Relaxed crystal structures

HoB (Cmcm), relaxed in optB86b-vdW:
{"group": "Cmcm", "cell": {"a": 3.509, "b": 12.572, "c": 3.162}, "sites": [["Ho", "4c", 0, 0.1282, 0.25], ["B", "4c", 0, 0.476, 0.25]]}

ErSi (Cmcm), relaxed in optB86b-vdW:
{"group": "Cmcm", "cell": {"a": 4.207, "b": 10.382, "c": 3.787}, "sites": [["Er", "4c", 0, 0.1406, 0.25], ["Si", "4c", 0, 0.422, 0.25]]}

MoB (Cmcm), relaxed in optB86b-vdW:
{"group": "Cmcm", "cell": {"a": 3.154, "b": 8.507, "c": 3.081}, "sites": [["Mo", "4c", 0, 0.1449, 0.25], ["B", "4c", 0, 0.44, 0.25]]}

CaGe (Cmcm), relaxed in optB86b-vdW:
{"group": "Cmcm", "cell": {"a": 4.513, "b": 10.773, "c": 3.992}, "sites": [["Ca", "4c", 0, 0.1369, 0.25], ["Ge", "4c", 0, 0.4228, 0.25]]}

HoGa (Cmcm), relaxed in optB86b-vdW:
{"group": "Cmcm", "cell": {"a": 4.281, "b": 10.738, "c": 4.007}, "sites": [["Ho", "4c", 0, 0.1397, 0.25], ["Ga", "4c", 0, 0.4222, 0.25]]}

YGe (Cmcm), relaxed in optB86b-vdW:
{"group": "Cmcm", "cell": {"a": 4.26, "b": 10.679, "c": 3.943}, "sites": [["Y", "4c", 0, 0.1388, 0.25], ["Ge", "4c", 0, 0.4146, 0.25]]}

SrSi (Cmcm), relaxed in optB86b-vdW:
{"group": "Cmcm", "cell": {"a": 4.784, "b": 11.27, "c": 4.024}, "sites": [["Sr", "4c", 0, 0.1398, 0.25], ["Si", "4c", 0, 0.4349, 0.25]]}

WB (Cmcm), relaxed in optB86b-vdW:
{"group": "Cmcm", "cell": {"a": 3.173, "b": 8.485, "c": 3.093}, "sites": [["W", "4c", 0, 0.1451, 0.25], ["B", "4c", 0, 0.4387, 0.25]]}

ZrAl (Cmcm), relaxed in optB86b-vdW:
{"group": "Cmcm", "cell": {"a": 3.346, "b": 10.896, "c": 4.273}, "sites": [["Zr", "4c", 0, 0.1604, 0.25], ["Al", "4c", 0, 0.4286, 0.25]]}

BaSi (Cmcm), relaxed in optB86b-vdW:
{"group": "Cmcm", "cell": {"a": 5.005, "b": 11.917, "c": 4.106}, "sites": [["Ba", "4c", 0, 0.1412, 0.25], ["Si", "4c", 0, 0.4409, 0.25]]}

CaGa (Cmcm), relaxed in optB86b-vdW:
{"group": "Cmcm", "cell": {"a": 3.993, "b": 11.442, "c": 4.409}, "sites": [["Ca", "4c", 0, 0.1468, 0.25], ["Ga", "4c", 0, 0.4306, 0.25]]}

CaGa (Cmcm), relaxed in optB88-vdW:
{"group": "Cmcm", "cell": {"a": 4.019, "b": 11.433, "c": 4.43}, "sites": [["Ca", "4c", 0, 0.146, 0.25], ["Ga", "4c", 0, 0.4293, 0.25]]}

ZrPt (Cmcm), relaxed in optB86b-vdW:
{"group": "Cmcm", "cell": {"a": 3.423, "b": 10.356, "c": 4.289}, "sites": [["Zr", "4c", 0, 0.1415, 0.25], ["Pt", "4c", 0, 0.4077, 0.25]]}

ZrAu (Cmcm), relaxed in optB86b-vdW:
{"group": "Cmcm", "cell": {"a": 3.351, "b": 10.72, "c": 4.465}, "sites": [["Zr", "4c", 0, 0.1508, 0.25], ["Au", "4c", 0, 0.418, 0.25]]}

CaAg (Cmcm), relaxed in optB86b-vdW:
{"group": "Cmcm", "cell": {"a": 3.983, "b": 11.24, "c": 4.653}, "sites": [["Ca", "4c", 0, 0.1415, 0.25], ["Ag", "4c", 0, 0.4237, 0.25]]}
